Relaxed structures: Ni3Al4 with Co on 5 of 24 Ni sites and Sn on 3 of 32 Al sites

The cell and atoms relaxed within their starting symmetry. The learned potential PET-MAD chose the sites of any additives.

The crystal (Al29Co5Ni19Sn3), relaxed in r2SCAN:
56
Lattice="9.8867 0.0212 0.0003 -3.2756 9.2767 0.0031 -3.3053 -4.6462 8.0772" pbc="T T T"
Al 1.613 2.383 0.034
Al 6.594 2.399 0.046
Al 1.652 9.278 0.014
Al 0.075 0.071 0.105
Ni 4.022 2.261 0.122
Al 0.083 6.913 0.067
Ni -2.297 7.019 0.062
Ni 7.383 0.006 0.176
Al 0.065 3.435 1.937
Al 3.219 1.073 2.041
Ni 5.757 1.261 1.984
Ni -2.376 3.435 2.045
Al 4.999 3.579 2.017
Al 1.604 5.84 1.959
Ni 4.037 5.863 2.047
Ni 5.793 8.08 1.995
Al 1.708 -1.082 2.051
Al 6.508 -1.099 2.116
Al -1.606 1.129 2.108
Ni 2.561 3.515 2.074
Al -3.311 5.721 2.13
Ni -0.889 5.766 2.063
Al 3.307 -2.247 3.936
Ni 0.81 4.607 3.875
Co 0.819 -2.249 3.973
Al -0.038 0.031 3.973
Al 4.961 -0.012 3.98
Al 1.639 2.291 4.031
Ni 4.129 2.269 3.966
Al 6.58 2.354 4.038
Al -1.624 -2.3 4.052
Co 2.481 0.026 4.085
Ni -0.852 2.416 4.055
Al 3.402 4.612 4.065
Al -1.687 4.71 4.117
Ni 2.514 6.905 4.056
Co 4.28 -1.093 6.022
Al -1.688 1.071 6.027
Co 0.706 1.135 5.971
Al 3.32 1.191 6.007
Al -0.036 3.466 6.03
Al 4.889 3.534 5.998
Al -3.285 5.74 5.954
Ni -2.464 -3.406 6.102
Co -0.788 -1.223 6.052
Al -3.207 -1.063 6.057
Ni 5.715 1.253 6.059
Ni -2.49 3.384 6.106
Sn 1.55 5.67 6.061
Sn 1.742 -1.232 6.154
Sn 1.764 2.221 7.964
Ni -0.788 2.347 8.046
Ni -4.095 4.633 7.971
Ni 5.714 -2.301 8.065
Al -0.147 -0.016 8.065
Al 4.936 0.029 8.073
